Relaxed point defects in Cu2MoS4 (I-42m)

Each is one defect in a periodic cell, named by the atoms that it adds and removes. Nearby atoms may have rearranged, and its site needn't be the most stable one. Unless it was free, the lattice is the bulk crystal's, which may come from another functional.

Cu in place of one Mo atom (Cu17Mo7S32, atomic moments summing to 2.3 μB), relaxed in r2SCAN+rVV10:
56
Lattice="-10.7349 0 0 0 -10.7349 0 -5.3674 -5.3674 10.0857" pbc="T T T"
Cu -2.594 -10.579 0.022
Cu -0.137 -8.121 0.022
Cu -10.567 -2.599 0.025
Cu -8.12 -0.124 0.023
Mo -5.36 -10.723 0.091
Cu -5.389 -8.044 0.062
Mo -10.724 -5.361 0.094
Cu -8.045 -5.384 0.066
Mo -5.361 -5.358 0.07
Cu -2.671 -5.326 0.064
Cu -5.346 -2.671 0.062
S -10.005 -10.006 1.074
S -0.711 -0.717 1.063
S -4.058 -9.414 1.344
S -1.304 -6.66 1.345
S -6.644 -6.644 1.367
S -9.416 -4.062 1.355
S -4.076 -4.068 1.361
S -6.662 -1.294 1.35
S -9.37 -12.122 3.83
S -3.962 -12.129 3.772
S -12.114 -9.376 3.812
S -6.789 -9.354 3.787
S -9.353 -6.787 3.781
S -3.953 -6.788 3.755
S -12.13 -3.961 3.777
S -6.795 -3.951 3.778
Cu -5.38 -13.405 5.044
Cu -5.363 -8.067 5.037
Cu -13.408 -5.383 5.04
Cu -8.076 -5.367 5.048
Mo -13.43 -13.431 5.069
Cu -10.756 -13.43 5.108
Mo -8.068 -13.414 5.097
Cu -13.424 -10.757 5.098
Cu -8.071 -10.729 5.107
Mo -13.41 -8.07 5.065
Cu -10.728 -8.073 5.097
Mo -8.051 -8.052 5.079
S -6.731 -6.736 6.328
S -4.008 -4.014 6.322
S -12.164 -12.162 6.4
S -6.76 -12.126 6.367
S -9.32 -9.317 6.411
S -3.978 -9.335 6.36
S -12.139 -6.771 6.359
S -9.349 -3.987 6.374
Cu -5.35 -5.359 7.84
S -6.771 -14.682 8.66
S -14.671 -6.771 8.666
S -12.082 -14.84 8.91
S -14.842 -12.084 8.922
S -9.44 -12.009 8.872
S -12.016 -9.442 8.862
S -6.603 -9.367 8.918
S -9.371 -6.609 8.924

Cu in place of one Mo atom (Cu17Mo7S32, charge +2, atomic moments summing to 2.3 μB), loosely relaxed in r2SCAN+rVV10:
56
Lattice="-10.7349 0 0 0 -10.7349 0 -5.3674 -5.3674 10.0857" pbc="T T T"
Mo -5.363 -10.736 0.055
Cu -5.394 -8.049 0.072
Cu -8.066 -5.363 0.071
Mo -5.382 -5.364 0.081
Mo -10.75 -5.333 0.064
Cu -2.7 -5.329 0.064
Cu -5.361 -2.684 0.054
S -10.056 -10.023 0.661
S -0.775 -0.729 0.973
S -4.039 -9.433 1.299
S -1.32 -6.637 1.33
S -9.446 -4.018 1.314
S -6.669 -1.304 1.321
S -6.674 -6.65 1.366
S -4.1 -4.07 1.371
S -9.357 -12.146 3.847
S -3.95 -12.142 3.842
S -6.78 -9.379 3.812
S -9.362 -6.791 3.814
S -3.96 -6.811 3.771
S -12.13 -3.96 3.83
S -6.798 -3.979 3.808
S -12.099 -9.402 3.851
Cu -13.41 -5.401 5.045
Mo -13.429 -13.448 5.146
Cu -10.748 -13.435 5.142
Mo -8.063 -13.438 5.12
Cu -5.384 -13.427 5.071
Cu -13.405 -10.768 5.149
Cu -8.059 -10.753 5.125
Mo -13.415 -8.081 5.081
Cu -10.731 -8.083 5.123
Mo -8.056 -8.075 5.094
Cu -5.368 -8.079 5.072
Cu -8.07 -5.391 5.09
S -4.05 -4.082 6.33
S -12.148 -12.176 6.449
S -6.751 -12.154 6.399
S -9.326 -9.346 6.418
S -3.977 -9.334 6.398
S -12.151 -6.776 6.379
S -6.758 -6.779 6.363
S -9.338 -4.006 6.414
Cu -4.962 -4.948 8.281
S -6.86 -14.614 8.636
S -14.644 -6.862 8.644
S -12.066 -14.825 8.886
S -14.844 -12.033 8.889
S -9.463 -12.011 8.877
S -12.023 -9.458 8.851
S -6.663 -9.377 8.892
S -9.409 -6.646 8.883
Cu -7.988 -15.994 10.049
Cu -5.538 -13.416 10.049
Cu -13.452 -5.528 10.038
Cu -16.022 -7.957 10.078

Cu in place of one Mo atom (Cu17Mo7S32, charge +2, atomic moments summing to 2.3 μB), loosely relaxed in HSE06:
56
Lattice="-10.7349 0 0 0 -10.7349 0 -5.3674 -5.3674 10.0857" pbc="T T T"
Cu -0.159 -8.037 0.002
Mo -5.353 -10.737 0.06
Cu -5.38 -8.05 0.076
Cu -8.064 -5.352 0.073
Mo -5.382 -5.366 0.072
Mo -10.752 -5.326 0.067
Cu -2.7 -5.339 0.067
Cu -5.359 -2.685 0.058
S -10.067 -10.037 0.642
S -0.757 -0.715 0.973
S -4.065 -9.466 1.323
S -9.478 -4.034 1.324
S -6.647 -6.628 1.366
S -1.288 -6.592 1.363
S -4.125 -4.104 1.376
S -6.621 -1.277 1.35
S -9.344 -12.168 3.846
S -3.928 -12.17 3.821
S -12.132 -9.377 3.846
S -6.804 -9.357 3.796
S -9.332 -6.815 3.789
S -3.932 -6.848 3.752
S -12.155 -3.93 3.816
S -6.83 -3.947 3.781
Cu -13.406 -5.407 5.025
Mo -13.438 -13.452 5.132
Mo -8.068 -13.442 5.113
Cu -13.421 -10.768 5.147
Cu -8.055 -10.757 5.125
Mo -13.419 -8.083 5.086
Cu -10.734 -8.069 5.113
Mo -8.056 -8.075 5.081
Cu -5.367 -8.08 5.066
Cu -8.067 -5.39 5.077
Cu -5.39 -2.692 5.055
Cu -10.753 -13.436 5.151
S -4.044 -4.08 6.3
S -12.194 -12.207 6.448
S -6.78 -12.193 6.406
S -9.308 -9.321 6.403
S -3.96 -9.309 6.41
S -12.177 -6.796 6.383
S -6.782 -6.802 6.359
S -9.31 -3.99 6.416
Cu -4.947 -4.939 8.305
S -6.846 -14.598 8.686
S -14.624 -6.853 8.691
S -12.001 -9.472 8.847
S -12.027 -14.846 8.883
S -14.867 -12 8.892
S -9.483 -11.99 8.864
S -6.651 -9.418 8.871
S -9.44 -6.628 8.868
Cu -7.986 -16.012 10.056
Cu -16.05 -7.957 10.074
Cu -13.436 -5.512 10.077

Cu in place of one Mo atom (Cu17Mo7S32, charge +1, atomic moments summing to 3.1 μB), loosely relaxed in HSE06:
56
Lattice="-10.7349 0 0 0 -10.7349 0 -5.3674 -5.3674 10.0857" pbc="T T T"
Cu -5.383 -8.047 0.049
Cu -8.073 -0.111 0.002
Mo -5.358 -10.729 0.066
Mo -10.738 -5.351 0.064
Cu -8.052 -5.371 0.056
Mo -5.37 -5.362 0.06
Cu -2.685 -5.334 0.052
Cu -5.352 -2.679 0.061
S -10.003 -9.99 0.911
S -0.731 -0.72 0.919
S -4.096 -9.447 1.336
S -1.28 -6.611 1.341
S -9.459 -4.094 1.344
S -6.631 -6.626 1.353
S -4.111 -4.104 1.362
S -6.615 -1.265 1.354
S -9.314 -12.166 3.777
S -3.949 -12.153 3.788
S -12.148 -9.333 3.78
S -6.797 -9.331 3.783
S -9.318 -6.803 3.769
S -3.945 -6.799 3.765
S -12.161 -3.938 3.783
S -6.792 -3.949 3.793
Mo -13.42 -13.418 5.075
Cu -10.739 -13.418 5.075
Mo -8.057 -13.428 5.076
Cu -5.371 -13.419 5.084
Cu -13.415 -10.741 5.08
Cu -8.063 -10.744 5.08
Mo -13.417 -8.059 5.056
Cu -10.734 -8.063 5.067
Mo -8.056 -8.064 5.065
Cu -5.366 -8.062 5.063
Cu -13.421 -5.376 5.063
Cu -8.063 -5.379 5.069
S -12.157 -12.163 6.372
S -6.801 -12.165 6.376
S -9.316 -9.318 6.367
S -3.939 -9.31 6.366
S -12.16 -6.8 6.357
S -6.789 -6.799 6.352
S -9.323 -3.956 6.366
S -3.948 -3.961 6.36
Cu -5.301 -5.322 8.65
S -6.869 -14.585 8.682
S -14.558 -6.891 8.7
S -9.48 -11.98 8.849
S -11.991 -9.469 8.843
S -12.029 -14.857 8.871
S -14.862 -12.022 8.882
S -6.615 -9.415 8.872
S -9.425 -6.611 8.885
Cu -8.003 -15.973 10.067
Cu -5.492 -13.437 10.077
Cu -15.982 -7.998 10.076

Cu in place of one Mo atom (Cu17Mo7S32, atomic moments summing to 2.3 μB), loosely relaxed in HSE06:
56
Lattice="-10.7349 0 0 0 -10.7349 0 -5.3674 -5.3674 10.0857" pbc="T T T"
Cu -2.61 -10.588 0.034
Cu -0.137 -8.108 0.032
Cu -10.581 -2.615 0.034
Cu -8.106 -0.126 0.034
Mo -5.359 -10.727 0.098
Cu -5.379 -8.046 0.062
Mo -10.729 -5.359 0.1
Cu -8.045 -5.374 0.066
Mo -5.359 -5.357 0.062
Cu -2.672 -5.335 0.063
Cu -5.351 -2.673 0.064
S -10.021 -10.023 1.082
S -0.694 -0.7 1.073
S -4.099 -9.448 1.371
S -6.617 -6.618 1.36
S -1.274 -6.62 1.371
S -9.449 -4.102 1.377
S -4.101 -4.095 1.361
S -6.622 -1.267 1.375
S -3.929 -6.817 3.747
S -9.336 -12.144 3.818
S -3.934 -12.147 3.765
S -12.14 -9.34 3.801
S -6.814 -9.331 3.776
S -9.331 -6.811 3.769
S -12.147 -3.932 3.775
S -6.821 -3.926 3.772
Cu -5.382 -13.396 5.038
Cu -5.36 -8.075 5.034
Cu -13.403 -5.386 5.032
Cu -8.083 -5.365 5.044
Cu -10.746 -13.423 5.104
Mo -8.065 -13.415 5.093
Cu -13.422 -10.748 5.093
Cu -8.061 -10.733 5.104
Mo -13.412 -8.068 5.065
Cu -10.732 -8.062 5.094
Mo -8.053 -8.053 5.062
Mo -2.692 -2.691 5.057
S -6.764 -6.769 6.317
S -3.977 -3.981 6.308
S -12.189 -12.186 6.391
S -6.791 -12.159 6.378
S -9.294 -9.292 6.395
S -3.947 -9.309 6.37
S -12.171 -6.799 6.369
S -9.32 -3.954 6.38
Cu -5.351 -5.36 7.847
S -6.755 -14.704 8.683
S -14.693 -6.759 8.686
S -12.042 -14.868 8.904
S -14.87 -12.042 8.917
S -9.467 -11.985 8.861
S -11.99 -9.467 8.851
S -6.584 -9.41 8.903
S -9.413 -6.587 8.913

Cu in place of one Mo atom (Cu17Mo7S32, charge -1, atomic moments summing to 1.5 μB), loosely relaxed in HSE06:
56
Lattice="-10.7349 0 0 0 -10.7349 0 -5.3674 -5.3674 10.0857" pbc="T T T"
Cu -2.561 -10.569 0.042
Mo -5.363 -5.366 0.05
Cu -2.675 -5.332 0.025
Cu -5.322 -2.682 0.046
Cu -8.082 -0.183 0.007
Mo -5.335 -10.736 0.094
Cu -5.366 -8.053 0.055
Mo -10.732 -5.365 0.093
Cu -8.048 -5.37 0.069
Cu -10.557 -2.599 0.071
S -9.993 -10.011 1.136
S -0.691 -0.705 1.156
S -1.308 -6.653 1.318
S -6.622 -6.632 1.348
S -4.093 -4.109 1.347
S -4.077 -9.446 1.367
S -9.455 -4.123 1.398
S -6.605 -1.298 1.353
S -12.181 -9.323 3.739
S -9.335 -12.169 3.774
S -3.971 -12.17 3.758
S -6.827 -9.335 3.758
S -9.351 -6.799 3.754
S -3.98 -6.791 3.759
S -12.181 -3.952 3.765
S -6.815 -3.953 3.8
Cu -2.703 -10.749 5.039
Cu -10.765 -8.064 5.049
Mo -8.085 -8.066 5.048
Cu -5.398 -8.069 5.05
Mo -2.709 -8.072 5.034
Cu -10.765 -13.424 5.056
Mo -8.085 -13.428 5.091
Cu -5.397 -13.403 5.077
Cu -8.083 -10.746 5.067
Cu -8.098 -5.381 5.068
Cu -2.698 -5.386 5.058
Mo -2.706 -2.692 5.06
S -3.96 -9.329 6.336
S -6.824 -6.812 6.344
S -3.981 -3.973 6.339
S -12.182 -12.159 6.354
S -6.826 -12.146 6.375
S -9.348 -9.322 6.354
S -12.195 -6.826 6.356
S -9.372 -3.956 6.357
Cu -4.848 -4.915 8.434
S -6.802 -14.728 8.563
S -14.651 -6.859 8.629
S -9.472 -11.991 8.84
S -12.029 -14.873 8.907
S -14.858 -12.038 8.907
S -11.997 -9.463 8.852
S -6.575 -9.376 8.922
S -9.365 -6.594 8.927
Cu -5.547 -13.484 10.045

Cu in place of one Mo atom (Cu17Mo7S32, charge -2, atomic moments summing to 0.7 μB), loosely relaxed in HSE06:
56
Lattice="-10.7349 0 0 0 -10.7349 0 -5.3674 -5.3674 10.0857" pbc="T T T"
Mo -5.33 -10.745 0.11
Cu -5.364 -8.063 0.064
Mo -10.718 -5.388 0.108
Cu -8.039 -5.395 0.056
Mo -5.353 -5.375 0.065
Cu -2.665 -5.359 0.068
Cu -5.33 -2.689 0.061
Cu -10.553 -2.61 0.056
Cu -8.108 -0.173 0.056
S -9.998 -10.028 1.16
S -0.688 -0.725 1.161
S -4.044 -9.448 1.345
S -1.277 -6.676 1.346
S -6.62 -6.643 1.357
S -9.427 -4.127 1.384
S -4.089 -4.112 1.363
S -6.595 -1.297 1.387
S -3.948 -6.784 3.735
S -9.367 -12.098 3.777
S -3.961 -12.14 3.793
S -12.126 -9.342 3.77
S -6.804 -9.287 3.782
S -9.332 -6.766 3.791
S -12.177 -3.928 3.786
S -6.822 -3.911 3.777
Mo -2.674 -8.06 5.016
Cu -10.77 -13.383 5.074
Mo -8.092 -13.373 5.066
Cu -5.399 -13.396 5.08
Mo -2.714 -13.421 5.091
Cu -13.418 -10.736 5.09
Cu -8.079 -10.696 5.071
Cu -10.734 -8.049 5.088
Mo -8.049 -8.017 5.085
Cu -5.363 -8.025 5.06
Cu -2.703 -5.372 5.061
Cu -8.075 -5.332 5.081
S -12.19 -12.164 6.409
S -6.832 -12.122 6.367
S -9.303 -9.278 6.403
S -3.923 -9.266 6.366
S -12.204 -6.814 6.37
S -6.766 -6.738 6.358
S -3.997 -3.975 6.359
S -9.345 -3.896 6.368
Cu -5.281 -5.347 8.073
S -6.855 -14.606 8.521
S -14.569 -6.89 8.665
S -12.044 -14.887 8.936
S -14.859 -12.069 8.917
S -9.458 -12.001 8.863
S -11.982 -9.477 8.858
S -6.58 -9.408 8.94
S -9.382 -6.608 8.926
Cu -7.922 -15.92 10.048
Cu -5.546 -13.527 10.042

Cu in place of one Mo atom (Cu17Mo7S32, charge -5), relaxed in HSE06:
56
Lattice="-10.7349 0 0 0 -10.7349 0 -5.3674 -5.3674 10.0857" pbc="T T T"
Cu -10.726 -8.129 0.015
Cu -5.376 -8.063 0.009
Mo -10.732 -5.367 0.001
Cu -8.056 -5.366 0.006
Mo -5.367 -5.369 0.015
Cu -2.674 -5.362 0.01
Cu -5.367 -2.68 0.007
Cu -10.725 -2.602 -0.001
Cu -8.131 -0.013 0.002
Mo -5.368 -0.005 0.001
Cu -2.607 -0.009 0.014
S -4.084 -9.487 1.285
S -6.654 -6.652 1.291
S -1.249 -6.652 1.286
S -9.479 -4.07 1.275
S -4.084 -4.084 1.293
S -6.663 -1.258 1.276
S -9.337 -9.366 1.384
S -1.368 -1.396 1.383
S -3.909 -12.204 3.744
S -9.388 -12.082 3.73
S -12.111 -9.359 3.682
S -9.266 -6.825 3.746
S -3.966 -6.771 3.706
S -6.798 -3.937 3.693
S -6.824 -9.265 3.755
S -12.205 -3.911 3.755
Mo -2.665 -8.071 4.945
Cu -10.756 -13.399 5.039
Cu -13.394 -10.744 5.016
Cu -8.072 -10.714 5.038
Cu -10.726 -8.076 5.017
Cu -8.026 -5.351 5.036
Cu -5.384 -2.708 5.033
Mo -8.087 -2.649 4.965
Mo -13.443 -13.441 5.124
Mo -8.029 -8.027 5.125
Cu -5.354 -8.023 5.061
Cu -2.713 -5.382 5.059
S -6.825 -12.185 6.327
S -3.896 -9.277 6.328
S -12.194 -6.839 6.327
S -9.285 -3.909 6.328
S -12.151 -12.14 6.375
S -9.331 -9.32 6.375
S -6.739 -6.726 6.375
S -4.01 -3.996 6.373
S -6.72 -14.75 8.724
S -14.735 -6.736 8.693
S -12.028 -14.85 8.816
S -14.845 -12.018 8.811
S -9.459 -12.013 8.819
S -12.005 -9.464 8.806
S -6.623 -9.443 8.817
S -9.45 -6.626 8.812
Cu -16.095 -5.37 10.084

Cu in place of one Mo atom (Cu17Mo7S32, charge -3), loosely relaxed in HSE06:
56
Lattice="-10.7349 0 0 0 -10.7349 0 -5.3674 -5.3674 10.0857" pbc="T T T"
Cu -10.588 -2.571 0.028
Cu -8.162 -0.144 0.03
Mo -5.349 -10.736 0.087
Cu -5.377 -8.056 0.053
Mo -10.73 -5.382 0.085
Cu -8.052 -5.383 0.069
Mo -5.365 -5.366 0.063
Cu -2.674 -5.355 0.052
Cu -5.348 -2.678 0.069
S -9.967 -10.013 1.284
S -4.044 -9.453 1.321
S -1.278 -6.686 1.319
S -0.719 -0.765 1.284
S -6.626 -6.638 1.357
S -9.463 -4.109 1.367
S -4.092 -4.104 1.356
S -6.622 -1.268 1.368
S -12.111 -9.358 3.735
S -3.953 -6.779 3.699
S -9.375 -12.091 3.778
S -3.966 -12.146 3.781
S -6.801 -9.292 3.778
S -9.322 -6.768 3.779
S -12.176 -3.93 3.778
S -6.828 -3.905 3.761
Mo -2.665 -8.068 4.96
Cu -5.356 -8.021 5.044
Cu -2.709 -5.377 5.044
Cu -10.773 -13.385 5.073
Mo -8.097 -13.37 5.062
Cu -5.4 -13.403 5.075
Mo -2.717 -13.425 5.08
Cu -13.415 -10.738 5.068
Cu -8.08 -10.695 5.074
Cu -10.73 -8.056 5.068
Mo -8.043 -8.016 5.079
Cu -8.068 -5.333 5.073
S -3.902 -9.251 6.344
S -12.217 -6.832 6.344
S -12.196 -12.162 6.399
S -6.832 -12.126 6.369
S -9.304 -9.273 6.398
S -6.752 -6.736 6.35
S -3.996 -3.983 6.351
S -9.343 -3.901 6.368
Cu -5.278 -5.451 8.132
S -6.813 -14.653 8.51
S -14.503 -6.964 8.617
S -12.073 -14.87 8.931
S -14.854 -12.075 8.919
S -9.475 -11.99 8.852
S -12 -9.465 8.868
S -6.595 -9.395 8.927
S -9.391 -6.611 8.919
Cu -7.891 -15.97 10.066
Cu -5.495 -13.576 10.066

Cu in place of one Mo atom (Cu17Mo7S32, charge +3), relaxed in HSE06:
56
Lattice="-10.7349 0 0 0 -10.7349 0 -5.3674 -5.3674 10.0857" pbc="T T T"
Cu -5.296 -2.603 0.05
Mo -5.281 -10.647 0.083
Mo -10.649 -5.295 0.093
Cu -7.967 -5.27 0.142
Mo -5.298 -5.292 0.103
Cu -2.608 -5.291 0.067
Cu -2.636 -10.658 0.15
Cu -5.281 -7.967 0.152
Cu -10.702 -2.662 0.213
S -9.953 -9.98 0.424
S -0.642 -0.643 0.695
S -1.209 -6.627 1.298
S -6.61 -1.202 1.297
S -4.008 -9.408 1.407
S -6.55 -6.544 1.426
S -9.412 -4.028 1.426
S -4.024 -4.017 1.365
S -4.013 -12.161 3.738
S -12.177 -3.985 3.716
S -6.941 -9.439 3.836
S -3.975 -6.949 3.761
S -6.971 -3.997 3.796
S -9.473 -6.928 3.865
S -9.343 -12.289 3.95
S -12.258 -9.342 3.981
Cu -2.691 -5.459 4.934
Cu -5.49 -8.136 5.019
Mo -2.766 -2.754 4.987
Cu -5.471 -2.709 4.969
Cu -8.295 -10.743 5.087
Cu -8.172 -5.491 5.057
Cu -10.837 -2.798 5.149
Cu -2.803 -10.822 5.157
Cu -10.766 -8.26 5.179
Mo -8.137 -8.13 5.167
Mo -2.858 -8.132 5.22
Mo -8.149 -2.866 5.239
S -4.126 -4.144 6.058
S -12.32 -12.314 6.415
S -4.169 -9.45 6.361
S -6.833 -6.832 6.367
S -9.487 -4.166 6.379
S -9.365 -9.39 6.526
S -6.686 -12.661 6.804
S -12.607 -6.671 6.754
S -14.175 -6.632 8.141
S -6.61 -14.241 8.168
Cu -4.571 -4.593 8.197
S -11.888 -14.705 8.892
S -14.713 -11.896 8.898
S -9.419 -11.935 8.895
S -11.94 -9.417 8.879
S -6.536 -9.344 8.917
S -9.334 -6.529 8.907
Cu -5.41 -13.341 9.984
Cu -13.315 -5.418 9.968
